Relaxed point defects in UY2N3 (Immm)

Each is one defect in a periodic cell, named by the atoms that it adds and removes. Nearby atoms may have rearranged, and its site needn't be the most stable one. Unless it was free, the lattice is the bulk crystal's, which may come from another functional.

Cu in place of one Y atom (CuN36U12Y23, net moment 0.3 μB), relaxed in r2SCAN:
72
Lattice="0 9.78 0 10.3805 0 0 0 0 -10.4005" pbc="T T T"
N 0.005 2.448 -10.377
N 0.005 7.324 -10.382
U 10.378 9.775 -10.371
N 1.886 9.77 -8.948
N 8.512 9.77 -8.93
N 1.734 4.878 -8.766
N 5.187 4.889 -8.752
N 8.66 4.878 -8.755
Y 5.199 2.444 -8.663
Y 5.199 7.333 -8.664
N 5.179 9.778 -8.739
Y 1.722 2.407 -8.645
Y 8.662 2.405 -8.645
Y 1.715 7.354 -8.645
Y 8.669 7.356 -8.645
Y 3.455 0.001 -6.964
Y 6.934 0.001 -6.965
N 3.43 2.433 -6.861
N 6.955 2.433 -6.858
Y 0.002 4.863 -6.949
Y 3.467 4.891 -6.949
Y 6.922 4.891 -6.95
N 3.427 7.349 -6.866
N 6.958 7.349 -6.863
N 0.005 2.443 -6.806
N 0.005 7.207 -6.82
Cu 0.005 0.286 -6.286
N 1.755 0.011 -5.165
N 5.192 0 -5.23
N 8.633 0.011 -5.167
U 1.736 2.434 -5.2
U 5.194 2.445 -5.21
U 8.651 2.433 -5.201
N 1.732 4.885 -5.207
N 5.193 4.894 -5.207
N 8.656 4.885 -5.207
U 5.194 7.341 -5.214
U 1.706 7.367 -5.228
U 8.681 7.368 -5.229
N 0.006 2.443 -3.553
N 3.45 2.448 -3.555
N 6.936 2.449 -3.559
N 3.445 7.341 -3.568
N 6.941 7.341 -3.572
N 0.006 7.352 -3.566
Y 3.476 0 -3.463
Y 6.915 0 -3.462
Y 0.002 4.893 -3.462
Y 3.457 4.898 -3.469
Y 6.93 4.898 -3.47
Y 0.001 0.005 -3.413
Y 5.197 2.458 -1.76
Y 5.197 7.323 -1.764
Y 8.648 7.333 -1.751
N 5.184 0 -1.687
Y 1.734 2.448 -1.74
Y 8.648 2.447 -1.743
N 5.188 4.892 -1.655
N 8.663 4.891 -1.656
Y 1.735 7.332 -1.748
N 1.734 -0.001 -1.623
N 8.667 -0.001 -1.644
N 1.731 4.891 -1.644
N 3.462 2.464 0.001
N 6.925 2.458 -0.001
U 3.466 4.889 0
U 6.927 4.889 -0.001
U 10.378 4.885 0
N 3.462 7.311 -0.003
N 6.925 7.317 -0.004
U 3.495 9.777 -0.028
U 6.9 9.777 -0.033

Cu in place of one U atom (CuN36U11Y24, net moment 4 μB), relaxed in r2SCAN:
72
Lattice="0 9.78 0 10.3805 0 0 0 0 -10.4005" pbc="T T T"
U 3.429 0.002 -10.399
Cu 0.506 0.524 -10.398
N 3.467 2.401 -10.399
N 6.951 2.38 -10.399
N 0.021 2.59 -10.399
U 0.004 4.85 -10.399
U 3.472 4.889 -10.399
U 6.926 4.88 -10.399
N 10.373 7.002 -10.399
N 3.44 7.396 -10.399
N 6.944 7.384 -10.399
U 7.001 9.771 -10.399
N 5.177 9.777 -8.797
N 1.829 0.013 -8.745
Y 5.198 2.442 -8.655
Y 8.673 2.396 -8.669
N 1.735 4.889 -8.731
N 5.196 4.888 -8.741
N 8.645 4.872 -8.733
Y 5.187 7.333 -8.655
Y 1.701 7.353 -8.687
Y 8.671 7.354 -8.68
N 8.456 9.764 -8.678
Y 1.744 2.445 -8.649
Y 10.369 0.001 -7.007
N 3.459 2.445 -6.863
N 6.934 2.442 -6.851
N 10.372 2.421 -6.881
Y -0.001 4.888 -6.937
Y 3.451 4.895 -6.945
Y 6.926 4.886 -6.948
N 3.441 7.338 -6.871
N 6.931 7.326 -6.852
N 10.367 7.36 -6.894
Y 3.448 9.779 -6.934
Y 6.9 9.774 -6.925
U 1.72 2.438 -5.199
U 8.651 2.435 -5.199
U 5.182 2.45 -5.199
N 1.719 4.892 -5.199
N 5.188 4.887 -5.199
N 8.654 4.887 -5.199
U 1.717 7.344 -5.199
U 5.179 7.325 -5.199
U 8.65 7.339 -5.199
N 1.702 9.779 -5.199
N 5.161 9.777 -5.199
N 8.656 9.774 -5.199
N 3.459 2.445 -3.535
N 6.934 2.442 -3.547
N 10.372 2.421 -3.517
Y 3.451 4.895 -3.453
Y 10.379 4.888 -3.461
N 3.441 7.338 -3.527
N 6.93 7.326 -3.546
N 10.367 7.36 -3.504
Y 3.448 9.779 -3.464
Y 6.9 9.774 -3.473
Y 10.368 0.001 -3.391
Y 6.926 4.886 -3.45
N 1.829 0.014 -1.653
Y 1.744 2.445 -1.749
Y 5.198 2.442 -1.743
Y 8.673 2.396 -1.729
N 1.736 4.889 -1.666
N 5.195 4.888 -1.657
N 8.645 4.872 -1.665
Y 5.187 7.333 -1.743
Y 1.701 7.353 -1.711
Y 8.671 7.354 -1.718
N 8.455 9.764 -1.72
N 5.177 9.777 -1.601

Cu in place of one N atom (CuN35U12Y24, net moment 0.1 μB), relaxed in r2SCAN:
72
Lattice="0 9.78 0 10.3805 0 0 0 0 -10.4005" pbc="T T T"
U 0.002 0.002 -10.399
U 3.465 0.002 -10.399
U 6.925 0.002 -10.399
N 0.003 2.467 -10.399
N 3.465 2.469 -10.399
N 6.923 2.457 -10.399
U 0.003 4.892 -10.399
U 3.465 4.892 -10.399
U 6.924 4.892 -10.399
N 0.003 7.316 -10.399
N 3.465 7.315 -10.399
N 6.923 7.327 -10.399
N 1.735 0.001 -8.835
N 5.22 0.002 -8.765
N 8.632 0.002 -8.767
N 1.733 4.892 -8.771
N 8.65 4.892 -8.752
Y 5.207 2.461 -8.663
Y 8.641 2.46 -8.663
N 5.193 4.892 -8.748
Y 5.207 7.323 -8.663
Y 8.641 7.324 -8.663
Y 1.733 2.44 -8.643
Y 1.733 7.344 -8.643
Y 3.584 0.002 -7.056
Y 10.265 0.002 -7.054
Y 3.493 4.892 -6.969
Y 10.349 4.892 -6.97
Y 6.927 0.002 -6.941
N 3.503 2.463 -6.867
N 10.355 2.464 -6.878
Y 6.926 4.892 -6.935
N 3.502 7.321 -6.866
N 10.356 7.32 -6.877
N 6.916 2.455 -6.841
N 6.916 7.329 -6.841
Cu 1.74 0.003 -5.199
N 5.232 0.001 -5.199
N 8.62 0.002 -5.198
U 5.187 2.433 -5.199
U 8.66 2.435 -5.199
U 1.726 2.585 -5.199
N 1.728 4.892 -5.2
N 5.19 4.892 -5.199
N 8.651 4.892 -5.199
U 1.728 7.2 -5.199
U 8.661 7.35 -5.199
U 5.188 7.352 -5.199
N 6.916 2.455 -3.558
N 6.916 7.329 -3.557
Y 6.927 0.002 -3.457
N 3.503 2.463 -3.531
N 10.355 2.464 -3.52
Y 6.926 4.892 -3.463
N 3.502 7.321 -3.532
N 10.356 7.32 -3.521
Y 3.493 4.892 -3.429
Y 10.349 4.892 -3.428
Y 3.584 0.002 -3.342
Y 10.264 0.002 -3.344
Y 1.733 2.44 -1.755
Y 1.733 7.344 -1.755
Y 5.207 2.461 -1.735
Y 8.641 2.461 -1.735
N 5.193 4.892 -1.65
Y 5.207 7.323 -1.735
Y 8.641 7.323 -1.735
N 1.735 0.001 -1.563
N 5.219 0.002 -1.633
N 8.631 0.002 -1.631
N 1.733 4.892 -1.628
N 8.65 4.892 -1.646
